Relaxed structures from a DFT study of S substituting for Sc at the Σ5 (310)[001] symmetric tilt grain boundary in L12 Al3Sc

They can include metastable forms and reference structures, such as a clean host or a free molecule. Learned potentials proposed many of the starting structures, and made any amorphous part.

A periodic cell (Al132SSc43), relaxed in r2SCAN with the first 24 atoms held:
176
Lattice="8.1732 0 0 4.0866 12.923 0 0 0 29.1493" pbc="T T T"
Al 3.065 8.679 0.652
Al 7.152 8.679 0.652
Al 3.065 2.18 0.864
Al 7.152 2.18 0.864
Al 1.022 0.281 1.239
Al 5.108 0.281 1.239
Al 5.108 6.674 1.205
Al 9.195 6.674 1.205
Al 3.065 4.714 1.862
Al 7.152 4.714 1.862
Sc 7.152 11.267 1.947
Sc 11.238 11.267 1.947
Al 3.065 8.885 27.265
Al 7.152 8.885 27.265
Al 3.065 2.257 27.366
Al 7.152 2.257 27.366
Sc 5.108 10.694 28.375
Sc 9.195 10.694 28.375
Al 7.152 12.734 28.604
Al 11.238 12.734 28.604
Sc 5.108 3.984 28.725
Sc 9.195 3.984 28.725
Al 3.065 6.12 28.768
Al 7.152 6.12 28.768
Al 5.108 9.317 2.43
Al 9.195 9.318 2.432
Al 1.022 2.927 2.504
Al 5.109 2.926 2.503
Sc 3.065 7.369 3.215
Sc 7.152 7.369 3.215
Al 3.065 0.931 3.255
Al 7.152 0.931 3.255
Al 5.108 5.442 3.849
Al 9.195 5.443 3.85
Al 5.107 11.923 3.849
Al 9.194 11.923 3.85
Sc 3.066 3.535 4.537
Sc 7.152 3.534 4.537
Al 7.151 9.966 4.488
Al 11.236 9.967 4.489
Al 5.108 8.034 5.144
Al 9.195 8.034 5.143
Al 1.022 1.584 5.151
Al 5.108 1.584 5.151
Al 3.064 6.104 5.811
Al 7.151 6.104 5.811
Sc 7.15 12.568 5.788
Sc 11.237 12.568 5.788
Al 5.107 10.626 6.434
Al 9.194 10.626 6.434
Al 5.108 4.175 6.468
Al 9.195 4.176 6.469
Al 3.065 2.232 7.11
Al 7.15 2.232 7.11
Sc 3.063 8.687 7.102
Sc 7.15 8.687 7.102
Al 1.02 0.3 7.734
Al 5.107 0.302 7.734
Al 5.107 6.752 7.739
Al 9.194 6.751 7.733
Sc 3.063 4.816 8.421
Sc 7.149 4.816 8.421
Al 7.148 11.283 8.366
Al 11.237 11.283 8.366
Al 5.106 9.333 9.032
Al 9.193 9.332 9.032
Al 1.019 2.883 9.065
Al 5.106 2.881 9.067
Sc 3.061 0.935 9.679
Sc 7.152 0.935 9.678
Al 3.064 7.401 9.727
Al 7.149 7.401 9.727
Al 5.106 11.938 10.306
Al 9.193 11.939 10.301
Al 5.105 5.491 10.356
Al 9.192 5.503 10.353
Sc 7.148 9.996 10.9
Sc 11.237 9.996 10.9
Al 3.064 3.485 11.028
Al 7.149 3.485 11.028
Al 1.021 1.571 11.661
Al 5.107 1.567 11.652
Al 5.106 8.114 11.743
Al 9.193 8.113 11.755
Sc 3.069 6.087 12.333
Sc 7.145 6.088 12.333
Al 7.146 12.509 12.314
Al 11.24 12.509 12.313
Al 5.107 4.099 12.728
Al 9.193 4.136 12.719
Al 5.105 10.684 12.801
Al 9.194 10.697 12.779
Sc 3.076 2.247 13.802
Sc 7.137 2.248 13.802
Al 1.019 0.211 14.026
Al 5.107 0.197 14.015
Al 9.194 6.817 14.122
Al 5.108 6.851 14.124
Sc 3.025 8.946 14.178
Sc 7.189 8.947 14.177
Al 9.193 3.852 15.22
Al 5.11 4.271 15.291
Al 9.194 10.778 15.445
Al 5.106 10.769 15.457
Al 3.145 6.358 15.799
Al 7.071 6.359 15.798
Al 7.159 12.605 15.802
Al 11.23 12.607 15.805
Al 9.195 8.229 16.432
Sc 5.106 1.566 16.543
Al 5.11 8.22 16.467
Sc 1.022 1.492 16.585
S 9.193 5.598 16.678
Al 3.042 3.516 17.109
Al 7.173 3.515 17.111
Al 7.142 9.958 17.101
Al 11.243 9.958 17.102
Sc 5.108 5.541 17.813
Al 5.108 11.934 17.879
Al 9.194 11.956 17.871
Al 3.046 7.446 18.431
Al 7.168 7.447 18.43
Al 3.074 0.961 18.459
Al 7.142 0.96 18.457
Al 1.023 2.974 19.034
Al 5.107 2.941 19.073
Sc 5.107 9.389 19.147
Sc 9.194 9.38 19.129
Al 3.012 4.883 19.657
Al 7.205 4.884 19.655
Al 7.153 11.319 19.758
Al 11.236 11.318 19.759
Al 9.195 6.784 20.315
Sc 1.022 0.336 20.386
Sc 5.109 0.353 20.386
Al 5.108 6.807 20.38
Al 3.057 2.309 21.009
Al 7.16 2.309 21.009
Al 3.057 8.74 21.051
Al 7.16 8.741 21.051
Sc 5.108 4.245 21.683
Sc 9.195 4.242 21.684
Al 5.109 10.69 21.709
Al 9.195 10.688 21.701
Al 3.056 6.174 22.306
Al 7.162 6.175 22.306
Al 7.154 12.634 22.323
Al 11.238 12.634 22.322
Al 1.023 1.662 22.945
Al 5.108 1.663 22.95
Sc 5.109 8.105 22.987
Sc 9.195 8.114 23.003
Al 3.067 3.615 23.614
Al 7.151 3.616 23.614
Al 7.151 10.055 23.649
Al 11.241 10.055 23.649
Al 5.109 5.549 24.319
Al 9.195 5.549 24.312
Sc 5.109 12.02 24.258
Sc 9.196 12.013 24.259
Al 3.067 1.014 24.883
Al 7.152 1.014 24.882
Al 3.068 7.441 24.94
Al 7.151 7.44 24.939
Sc 1.022 2.958 25.483
Sc 5.109 2.955 25.485
Al 5.108 9.47 25.589
Al 9.195 9.471 25.592
Al 7.152 11.395 26.23
Al 11.237 11.394 26.229
Al 3.066 4.854 26.34
Al 7.151 4.854 26.34
Al 1.022 0.442 26.898
Al 5.108 0.442 26.899
Sc 5.108 6.893 26.948
Sc 9.195 6.891 26.939

A slab (Al132SSc43), relaxed in r2SCAN with the first 24 atoms held:
176
Lattice="8.1732 0 0 4.0866 12.923 0 0 0 42.1" pbc="T T F"
Al 3.065 2.261 19.645
Al 7.152 2.261 19.645
Al 3.065 8.894 19.55
Al 7.152 8.894 19.55
Sc 5.108 10.706 20.662
Sc 9.195 10.706 20.662
Al 7.152 12.741 20.888
Al 11.238 12.741 20.888
Sc 5.108 3.992 20.997
Sc 9.195 3.992 20.997
Al 3.065 6.126 21.046
Al 7.152 6.126 21.046
Al 3.065 8.679 22.084
Al 7.152 8.679 22.084
Al 3.065 2.187 22.296
Al 7.152 2.187 22.296
Al 5.108 6.667 22.637
Al 9.195 6.667 22.637
Al 1.022 0.276 22.675
Al 5.108 0.276 22.675
Al 3.065 4.716 23.289
Al 7.152 4.716 23.289
Sc 7.152 11.261 23.374
Sc 11.238 11.261 23.374
S 8.597 8.059 4.776
Al 9.18 6.705 6.407
Al 5.143 6.689 6.524
Sc 7.184 8.921 6.524
Al 5.145 4.282 7.501
Al 9.164 4.35 7.518
Al 5.071 10.807 7.627
Al 9.238 10.754 7.667
Al 7.167 12.47 8.045
Al 11.224 12.529 8.111
Al 7.202 6.246 8.2
Al 3.02 6.281 8.152
Sc 1.04 1.637 8.607
Sc 5.094 1.646 8.628
Al 5.138 8.219 8.732
Al 9.16 8.178 8.744
Al 7.164 3.627 9.336
Al 3.052 3.659 9.28
Al 7.151 10.036 9.405
Al 11.24 10.081 9.416
Sc 5.102 5.621 10.129
Al 5.119 12.018 10.069
Al 9.183 12.019 10.076
Sc 9.206 5.597 10.216
Al 3.066 1.034 10.628
Al 7.151 1.015 10.616
Al 3.063 7.523 10.715
Al 7.159 7.516 10.732
Al 1.021 2.963 11.301
Al 5.115 2.971 11.299
Sc 5.105 9.427 11.427
Sc 9.196 9.427 11.428
Al 3.075 4.889 12.023
Al 7.145 4.895 12.029
Al 7.15 11.376 12.01
Al 11.237 11.384 11.987
Sc 1.022 0.391 12.614
Sc 5.109 0.388 12.619
Al 5.113 6.851 12.699
Al 9.194 6.857 12.719
Al 3.066 2.328 13.268
Al 7.153 2.329 13.267
Al 3.065 8.801 13.348
Al 7.15 8.792 13.351
Sc 5.109 4.26 13.966
Sc 9.198 4.261 13.969
Al 5.107 10.735 13.967
Al 9.197 10.735 13.969
Al 3.067 6.202 14.625
Al 7.152 6.202 14.627
Al 7.153 12.671 14.578
Al 11.239 12.672 14.577
Al 1.024 1.684 15.214
Al 5.108 1.682 15.216
Sc 5.108 8.147 15.288
Sc 9.197 8.147 15.29
Al 3.066 3.632 15.903
Al 7.153 3.631 15.901
Al 7.152 10.09 15.923
Al 11.24 10.09 15.926
Sc 5.109 12.042 16.529
Sc 9.195 12.041 16.53
Al 5.109 5.57 16.608
Al 9.195 5.568 16.609
Al 3.065 1.032 17.154
Al 7.151 1.033 17.153
Al 3.066 7.46 17.227
Al 7.151 7.461 17.227
Sc 1.023 2.967 17.767
Sc 5.108 2.968 17.766
Al 5.109 9.495 17.875
Al 9.195 9.495 17.876
Al 7.152 11.413 18.506
Al 11.239 11.413 18.506
Al 3.066 4.866 18.624
Al 7.151 4.866 18.622
Al 1.022 0.453 19.178
Al 5.109 0.453 19.178
Sc 5.109 6.911 19.227
Sc 9.195 6.91 19.227
Al 1.021 2.923 23.93
Al 5.107 2.923 23.929
Al 5.109 9.308 23.863
Al 9.195 9.308 23.863
Sc 3.065 7.354 24.644
Sc 7.151 7.354 24.644
Al 3.064 0.915 24.686
Al 7.151 0.915 24.686
Al 5.107 5.429 25.287
Al 9.194 5.429 25.287
Al 5.109 11.904 25.281
Al 9.196 11.904 25.281
Al 7.152 9.945 25.919
Al 11.239 9.945 25.919
Sc 3.063 3.516 25.958
Sc 7.15 3.515 25.958
Al 1.021 1.565 26.587
Al 5.107 1.565 26.587
Al 5.108 8.012 26.576
Al 9.195 8.012 26.576
Al 3.063 6.079 27.248
Al 7.15 6.079 27.248
Sc 7.152 12.541 27.221
Sc 11.238 12.541 27.221
Al 5.107 4.146 27.904
Al 9.193 4.146 27.904
Al 5.108 10.597 27.869
Al 9.194 10.597 27.869
Al 3.064 2.208 28.544
Al 7.15 2.208 28.544
Sc 3.065 8.654 28.533
Sc 7.151 8.654 28.533
Al 1.022 0.277 29.169
Al 5.108 0.277 29.169
Al 5.107 6.727 29.18
Al 9.194 6.727 29.18
Al 7.152 11.25 29.813
Al 11.238 11.25 29.813
Sc 3.064 4.791 29.867
Sc 7.151 4.791 29.867
Al 1.022 2.849 30.499
Al 5.109 2.849 30.499
Al 5.108 9.301 30.47
Al 9.194 9.301 30.47
Sc 3.065 0.907 31.114
Sc 7.152 0.907 31.114
Al 3.064 7.376 31.181
Al 7.151 7.376 31.181
Al 5.108 11.906 31.744
Al 9.195 11.906 31.743
Al 5.108 5.421 31.834
Al 9.195 5.421 31.834
Sc 7.152 9.973 32.369
Sc 11.239 9.973 32.369
Al 3.064 3.471 32.478
Al 7.15 3.471 32.478
Al 1.022 1.52 33.117
Al 5.108 1.52 33.117
Al 5.107 8.034 33.09
Al 9.193 8.034 33.09
Sc 3.064 6.075 33.779
Sc 7.151 6.075 33.779
Al 7.151 12.476 33.857
Al 11.238 12.476 33.857
Al 5.108 4.102 34.297
Al 9.194 4.102 34.297
Al 5.11 10.725 34.255
Al 9.197 10.725 34.255
Sc 3.064 2.188 35.085
Sc 7.151 2.188 35.085
Al 1.02 0.212 35.593
Al 5.106 0.212 35.593

A slab (Al132SSc43), relaxed in r2SCAN with the first 24 atoms held:
176
Lattice="8.1732 0 0 4.0866 12.923 0 0 0 42.1" pbc="T T F"
Al 3.065 2.261 19.645
Al 7.152 2.261 19.645
Al 3.065 8.894 19.55
Al 7.152 8.894 19.55
Sc 5.108 10.706 20.662
Sc 9.195 10.706 20.662
Al 7.152 12.741 20.888
Al 11.238 12.741 20.888
Sc 5.108 3.992 20.997
Sc 9.195 3.992 20.997
Al 3.065 6.126 21.046
Al 7.152 6.126 21.046
Al 3.065 8.679 22.084
Al 7.152 8.679 22.084
Al 3.065 2.187 22.296
Al 7.152 2.187 22.296
Al 5.108 6.667 22.637
Al 9.195 6.667 22.637
Al 1.022 0.276 22.675
Al 5.108 0.276 22.675
Al 3.065 4.716 23.289
Al 7.152 4.716 23.289
Sc 7.152 11.261 23.374
Sc 11.238 11.261 23.374
S 9.182 9.04 5.372
Al 5.095 6.715 6.544
Al 9.291 6.982 6.531
Sc 7.022 8.955 6.602
Al 9.387 10.443 7.375
Al 5.138 4.288 7.482
Al 9.192 4.404 7.492
Al 5.072 10.868 7.632
Al 7.33 12.355 7.936
Al 7.234 6.299 8.143
Al 11.121 12.468 8.054
Al 3.028 6.302 8.207
Sc 1.058 1.591 8.551
Sc 5.091 1.665 8.619
Al 5.122 8.267 8.757
Al 9.16 8.181 8.915
Al 7.173 3.623 9.286
Al 3.055 3.65 9.27
Al 7.221 10.047 9.395
Al 11.193 10.07 9.419
Al 9.188 11.977 10.033
Sc 5.116 5.625 10.111
Al 5.126 12.004 10.051
Sc 9.201 5.594 10.204
Al 3.08 1.025 10.603
Al 7.145 1.008 10.583
Al 3.067 7.515 10.765
Al 7.155 7.522 10.753
Al 1.023 2.955 11.27
Al 5.121 2.971 11.286
Sc 5.104 9.435 11.434
Sc 9.196 9.427 11.496
Al 3.078 4.88 12.014
Al 7.145 4.889 12.015
Al 7.156 11.377 12.013
Al 11.229 11.387 11.985
Sc 1.021 0.388 12.583
Sc 5.11 0.388 12.613
Al 5.112 6.848 12.7
Al 9.193 6.845 12.732
Al 3.067 2.324 13.248
Al 7.153 2.324 13.249
Al 3.071 8.801 13.365
Al 7.144 8.789 13.363
Sc 5.111 4.256 13.961
Sc 9.196 4.255 13.961
Al 5.109 10.74 13.97
Al 9.195 10.745 13.987
Al 3.067 6.197 14.624
Al 7.152 6.197 14.629
Al 7.15 12.672 14.572
Al 11.241 12.672 14.569
Al 1.023 1.681 15.202
Al 5.108 1.679 15.207
Sc 5.108 8.145 15.293
Sc 9.196 8.148 15.294
Al 3.065 3.631 15.896
Al 7.153 3.628 15.895
Al 7.151 10.092 15.93
Al 11.241 10.09 15.934
Sc 5.109 12.043 16.531
Sc 9.195 12.043 16.534
Al 5.109 5.566 16.607
Al 9.195 5.565 16.608
Al 3.065 1.033 17.151
Al 7.152 1.033 17.15
Al 3.066 7.458 17.229
Al 7.152 7.459 17.229
Sc 1.023 2.965 17.762
Sc 5.109 2.966 17.76
Al 5.109 9.495 17.877
Al 9.195 9.495 17.879
Al 7.152 11.413 18.507
Al 11.24 11.414 18.508
Al 3.066 4.864 18.622
Al 7.152 4.864 18.621
Al 1.022 0.454 19.178
Al 5.109 0.455 19.178
Sc 5.109 6.91 19.226
Sc 9.195 6.908 19.228
Al 1.021 2.923 23.93
Al 5.107 2.923 23.929
Al 5.109 9.308 23.864
Al 9.195 9.308 23.864
Sc 3.065 7.354 24.644
Sc 7.151 7.354 24.644
Al 3.064 0.915 24.686
Al 7.151 0.915 24.686
Al 5.108 5.429 25.287
Al 9.194 5.429 25.287
Al 5.109 11.904 25.281
Al 9.196 11.904 25.281
Al 7.152 9.945 25.919
Al 11.238 9.945 25.919
Sc 3.063 3.516 25.958
Sc 7.15 3.515 25.959
Al 1.021 1.565 26.587
Al 5.107 1.565 26.587
Al 5.108 8.012 26.576
Al 9.195 8.012 26.576
Al 3.063 6.079 27.248
Al 7.15 6.079 27.248
Sc 7.152 12.541 27.221
Sc 11.238 12.541 27.221
Al 5.107 4.146 27.904
Al 9.193 4.146 27.904
Al 5.108 10.597 27.869
Al 9.194 10.597 27.869
Al 3.064 2.208 28.544
Al 7.15 2.208 28.545
Sc 3.065 8.654 28.533
Sc 7.151 8.654 28.533
Al 1.022 0.277 29.169
Al 5.109 0.277 29.169
Al 5.108 6.727 29.18
Al 9.194 6.727 29.18
Al 7.152 11.25 29.813
Al 11.239 11.25 29.813
Sc 3.064 4.791 29.867
Sc 7.151 4.791 29.867
Al 1.022 2.849 30.499
Al 5.109 2.849 30.499
Al 5.108 9.301 30.47
Al 9.194 9.301 30.47
Sc 3.065 0.907 31.115
Sc 7.152 0.907 31.114
Al 3.064 7.376 31.181
Al 7.151 7.376 31.182
Al 5.109 11.906 31.744
Al 9.195 11.906 31.744
Al 5.108 5.421 31.834
Al 9.195 5.421 31.834
Sc 7.152 9.973 32.369
Sc 11.239 9.973 32.37
Al 3.064 3.471 32.478
Al 7.151 3.471 32.478
Al 1.022 1.52 33.117
Al 5.108 1.52 33.117
Al 5.107 8.034 33.09
Al 9.194 8.034 33.09
Sc 3.064 6.075 33.779
Sc 7.151 6.075 33.779
Al 7.152 12.476 33.857
Al 11.238 12.476 33.857
Al 5.108 4.102 34.297
Al 9.194 4.102 34.297
Al 5.11 10.724 34.255
Al 9.197 10.725 34.255
Sc 3.064 2.188 35.085
Sc 7.151 2.188 35.085
Al 1.02 0.212 35.593
Al 5.106 0.212 35.593

A slab (Al132SSc43), relaxed in r2SCAN with the first 24 atoms held:
176
Lattice="8.1732 0 0 4.0866 12.923 0 0 0 42.1" pbc="T T F"
Al 3.065 2.261 19.645
Al 7.152 2.261 19.645
Al 3.065 8.894 19.55
Al 7.152 8.894 19.55
Sc 5.108 10.706 20.662
Sc 9.195 10.706 20.662
Al 7.152 12.741 20.888
Al 11.238 12.741 20.888
Sc 5.108 3.992 20.997
Sc 9.195 3.992 20.997
Al 3.065 6.126 21.046
Al 7.152 6.126 21.046
Al 3.065 8.679 22.084
Al 7.152 8.679 22.084
Al 3.065 2.187 22.296
Al 7.152 2.187 22.296
Al 5.108 6.667 22.637
Al 9.195 6.667 22.637
Al 1.022 0.276 22.675
Al 5.108 0.276 22.675
Al 3.065 4.716 23.289
Al 7.152 4.716 23.289
Sc 7.152 11.261 23.374
Sc 11.238 11.261 23.374
Al 9.195 6.749 6.496
Al 5.108 6.75 6.494
Sc 3.063 8.951 6.646
Sc 7.152 8.951 6.646
Al 5.105 4.301 7.476
Al 9.191 4.299 7.476
Al 5.11 10.805 7.56
Al 9.196 10.808 7.559
Al 7.152 12.477 8.048
Al 11.239 12.477 8.047
Al 3.066 6.316 8.169
Al 7.152 6.316 8.169
Sc 1.024 1.637 8.607
Sc 5.111 1.638 8.607
Al 5.105 8.257 8.774
Al 9.191 8.257 8.775
Al 3.063 3.639 9.277
Al 7.15 3.639 9.277
Al 7.153 10.036 9.411
Al 11.239 10.036 9.411
Al 5.109 11.98 10.046
Al 9.195 11.98 10.046
Sc 5.109 5.611 10.134
Sc 9.195 5.611 10.134
Al 3.066 1.011 10.6
Al 7.152 1.012 10.6
Al 3.066 7.519 10.752
Al 7.153 7.519 10.752
Al 1.024 2.968 11.284
Al 5.111 2.968 11.285
Sc 5.109 9.42 11.467
Sc 9.196 9.419 11.467
Al 3.066 4.885 12.008
Al 7.152 4.885 12.008
Al 7.153 11.374 11.992
Al 11.239 11.374 11.992
Sc 1.023 0.382 12.595
Sc 5.109 0.382 12.596
Al 5.11 6.838 12.707
Al 9.196 6.838 12.707
Al 3.066 2.324 13.254
Al 7.152 2.324 13.254
Al 3.065 8.787 13.364
Al 7.151 8.787 13.364
Sc 5.109 4.253 13.965
Sc 9.196 4.252 13.964
Al 5.11 10.738 13.974
Al 9.197 10.738 13.974
Al 3.066 6.196 14.622
Al 7.153 6.196 14.622
Al 7.153 12.67 14.57
Al 11.24 12.67 14.57
Al 1.022 1.679 15.208
Al 5.109 1.68 15.208
Sc 5.109 8.145 15.291
Sc 9.196 8.145 15.291
Al 3.066 3.627 15.897
Al 7.153 3.627 15.897
Al 7.152 10.089 15.928
Al 11.239 10.089 15.928
Sc 5.109 12.04 16.53
Sc 9.196 12.04 16.529
Al 5.109 5.564 16.607
Al 9.196 5.564 16.607
Al 3.065 1.031 17.149
Al 7.152 1.03 17.149
Al 3.065 7.459 17.228
Al 7.152 7.459 17.228
Sc 1.022 2.964 17.763
Sc 5.109 2.964 17.763
Al 5.109 9.494 17.878
Al 9.196 9.494 17.878
Al 7.153 11.413 18.508
Al 11.239 11.413 18.507
Al 3.066 4.864 18.621
Al 7.152 4.864 18.62
Al 1.022 0.452 19.176
Al 5.109 0.452 19.176
Sc 5.109 6.908 19.226
Sc 9.195 6.908 19.225
Al 1.02 2.925 23.931
Al 5.108 2.924 23.931
Al 5.11 9.31 23.865
Al 9.195 9.31 23.863
Sc 3.065 7.358 24.644
Sc 7.151 7.356 24.643
Al 3.064 0.916 24.688
Al 7.151 0.916 24.686
Al 5.109 5.431 25.286
Al 9.193 5.432 25.286
Al 5.11 11.903 25.284
Al 9.194 11.904 25.284
Al 7.151 9.947 25.93
Al 11.239 9.949 25.916
Sc 3.064 3.518 25.96
Sc 7.151 3.52 25.96
Al 1.019 1.563 26.588
Al 5.11 1.562 26.587
Al 5.114 8.015 26.581
Al 9.19 8.014 26.581
Al 3.064 6.083 27.236
Sc 7.152 12.543 27.224
Sc 11.238 12.532 27.224
Al 7.151 6.084 27.251
Al 9.188 4.15 27.904
Al 5.114 4.151 27.904
Al 5.114 10.601 27.885
Al 9.189 10.601 27.885
Al 3.064 2.2 28.54
Al 7.152 2.207 28.544
Sc 3.065 8.672 28.496
Sc 7.152 8.654 28.569
Al 1.024 0.279 29.175
Al 5.108 0.278 29.174
Al 5.093 6.73 29.193
Al 9.209 6.729 29.194
Sc 3.065 4.769 29.82
Al 7.151 11.246 29.842
Al 11.239 11.249 29.824
Sc 7.152 4.8 29.869
Al 1.025 2.867 30.506
Al 5.106 2.866 30.506
Al 5.084 9.281 30.511
Al 9.22 9.282 30.511
Sc 3.066 0.919 31.105
Sc 7.153 0.933 31.107
Al 3.064 7.354 31.107
Al 7.155 7.356 31.192
Al 5.111 11.917 31.757
Al 9.195 11.916 31.758
Al 5.033 5.475 31.883
Al 9.271 5.475 31.881
Sc 11.239 10.004 32.385
Al 3.065 3.543 32.491
Al 7.152 3.51 32.473
Sc 7.152 9.923 32.462
Al 1.026 1.569 33.113
Al 5.108 1.569 33.114
Al 5.012 7.984 33.176
Al 9.293 7.983 33.177
Sc 7.152 6.077 33.786
Al 11.239 12.527 33.84
Al 7.153 12.531 33.85
Al 5.041 4.189 34.288
Al 9.265 4.191 34.287
Al 5.149 10.771 34.281
Al 9.156 10.771 34.281
S 3.066 8.379 34.453
Sc 3.065 2.219 35.091
Sc 7.154 2.296 35.089
Al 0.998 0.265 35.585
Al 5.134 0.266 35.587

A slab (Al132SSc43), relaxed in r2SCAN with the first 24 atoms held:
176
Lattice="8.1732 0 0 4.0866 12.923 0 0 0 42.1" pbc="T T F"
Al 3.065 2.261 19.645
Al 7.152 2.261 19.645
Al 3.065 8.894 19.55
Al 7.152 8.894 19.55
Sc 5.108 10.706 20.662
Sc 9.195 10.706 20.662
Al 7.152 12.741 20.888
Al 11.238 12.741 20.888
Sc 5.108 3.992 20.997
Sc 9.195 3.992 20.997
Al 3.065 6.126 21.046
Al 7.152 6.126 21.046
Al 3.065 8.679 22.084
Al 7.152 8.679 22.084
Al 3.065 2.187 22.296
Al 7.152 2.187 22.296
Al 5.108 6.667 22.637
Al 9.195 6.667 22.637
Al 1.022 0.276 22.675
Al 5.108 0.276 22.675
Al 3.065 4.716 23.289
Al 7.152 4.716 23.289
Sc 7.152 11.261 23.374
Sc 11.238 11.261 23.374
S 3.066 7.436 4.79
Al 4.85 6.736 6.292
Al 9.45 6.738 6.295
Sc 7.149 8.887 6.608
Sc 3.064 9.097 6.587
Al 5.029 4.408 7.503
Al 9.272 4.409 7.502
Al 5.162 10.829 7.596
Al 9.141 10.83 7.595
Al 11.238 12.483 8.038
Al 7.151 6.329 8.108
Al 7.151 12.546 8.075
Al 3.064 6.293 8.285
Sc 1.021 1.673 8.605
Sc 5.111 1.672 8.604
Al 5.098 8.172 8.682
Al 9.196 8.172 8.683
Al 7.149 3.688 9.213
Al 3.063 3.649 9.337
Al 7.153 10.011 9.375
Al 11.239 10.042 9.391
Al 5.112 12.004 10.044
Al 9.191 12.005 10.043
Sc 5.126 5.608 10.19
Sc 9.177 5.608 10.19
Al 3.065 1.025 10.608
Al 7.151 1.02 10.59
Al 7.153 7.514 10.748
Al 3.066 7.514 10.758
Al 1.015 2.967 11.29
Al 5.12 2.966 11.29
Sc 5.114 9.42 11.429
Sc 9.189 9.42 11.429
Al 3.065 4.892 12.032
Al 7.153 4.891 12.032
Al 7.152 11.38 11.981
Al 11.239 11.373 11.974
Sc 1.018 0.385 12.597
Sc 5.113 0.385 12.597
Al 5.116 6.855 12.718
Al 9.19 6.855 12.718
Al 3.065 2.326 13.255
Al 7.152 2.323 13.263
Al 3.064 8.802 13.353
Al 7.151 8.787 13.35
Sc 5.111 4.258 13.968
Sc 9.194 4.258 13.968
Al 5.111 10.738 13.961
Al 9.195 10.738 13.961
Al 3.066 6.202 14.626
Al 7.153 6.203 14.633
Al 7.152 12.671 14.566
Al 11.239 12.668 14.568
Al 1.022 1.681 15.21
Al 5.108 1.681 15.21
Sc 9.197 8.15 15.291
Sc 5.108 8.15 15.292
Al 3.066 3.629 15.899
Al 7.153 3.629 15.902
Al 7.152 10.092 15.921
Al 11.239 10.093 15.922
Sc 5.11 12.04 16.525
Sc 9.195 12.04 16.525
Al 5.109 5.567 16.61
Al 9.195 5.567 16.61
Al 3.065 1.032 17.148
Al 7.152 1.03 17.149
Al 3.065 7.462 17.228
Al 7.152 7.46 17.228
Sc 1.022 2.966 17.765
Sc 5.108 2.966 17.765
Al 5.108 9.496 17.876
Al 9.196 9.496 17.876
Al 7.153 11.414 18.505
Al 11.239 11.414 18.505
Al 3.066 4.864 18.622
Al 7.152 4.865 18.621
Al 1.022 0.451 19.176
Al 5.108 0.452 19.175
Sc 5.108 6.91 19.228
Sc 9.196 6.91 19.229
Al 1.022 2.924 23.931
Al 5.106 2.923 23.932
Al 5.109 9.308 23.865
Al 9.196 9.308 23.865
Sc 3.065 7.352 24.646
Sc 7.151 7.353 24.64
Al 3.063 0.917 24.688
Al 7.15 0.916 24.686
Al 5.109 5.429 25.291
Al 9.193 5.429 25.291
Al 5.109 11.903 25.281
Al 9.195 11.903 25.281
Al 7.151 9.944 25.92
Al 11.238 9.944 25.916
Sc 3.063 3.518 25.967
Sc 7.15 3.515 25.962
Al 1.019 1.564 26.591
Al 5.108 1.564 26.59
Al 5.111 8.01 26.578
Al 9.192 8.01 26.578
Sc 7.152 12.542 27.222
Sc 11.238 12.533 27.218
Al 3.064 6.081 27.255
Al 7.15 6.077 27.255
Al 5.111 4.147 27.912
Al 9.19 4.146 27.912
Al 5.11 10.596 27.867
Al 9.191 10.596 27.867
Al 7.151 2.205 28.547
Sc 7.151 8.647 28.538
Sc 3.064 8.66 28.521
Al 3.063 2.203 28.552
Al 1.022 0.28 29.171
Al 5.108 0.28 29.17
Al 5.101 6.726 29.202
Al 9.2 6.725 29.202
Al 7.151 11.245 29.818
Al 11.239 11.253 29.802
Sc 3.065 4.779 29.854
Sc 7.151 4.788 29.874
Al 1.025 2.857 30.516
Al 5.105 2.856 30.516
Al 5.105 9.291 30.466
Al 9.197 9.291 30.467
Sc 3.065 0.901 31.125
Sc 7.152 0.914 31.116
Al 3.064 7.347 31.229
Al 7.151 7.361 31.186
Al 5.112 11.906 31.748
Al 9.192 11.906 31.749
Al 5.049 5.44 31.902
Al 9.254 5.44 31.901
Sc 11.239 9.991 32.332
Sc 7.151 9.954 32.383
Al 3.064 3.524 32.528
Al 7.151 3.489 32.491
Al 1.025 1.547 33.121
Al 5.106 1.547 33.121
Al 5.053 7.995 33.05
Al 9.25 7.995 33.053
Sc 7.15 6.073 33.794
Al 11.238 12.49 33.84
Al 7.152 12.446 33.888
Al 5.078 10.713 34.247
Al 9.226 10.712 34.246
Al 5.058 4.155 34.318
Al 9.244 4.156 34.317
Sc 3.064 2.168 35.099
Sc 7.152 2.235 35.099
Al 0.998 0.216 35.586
Al 5.13 0.218 35.585
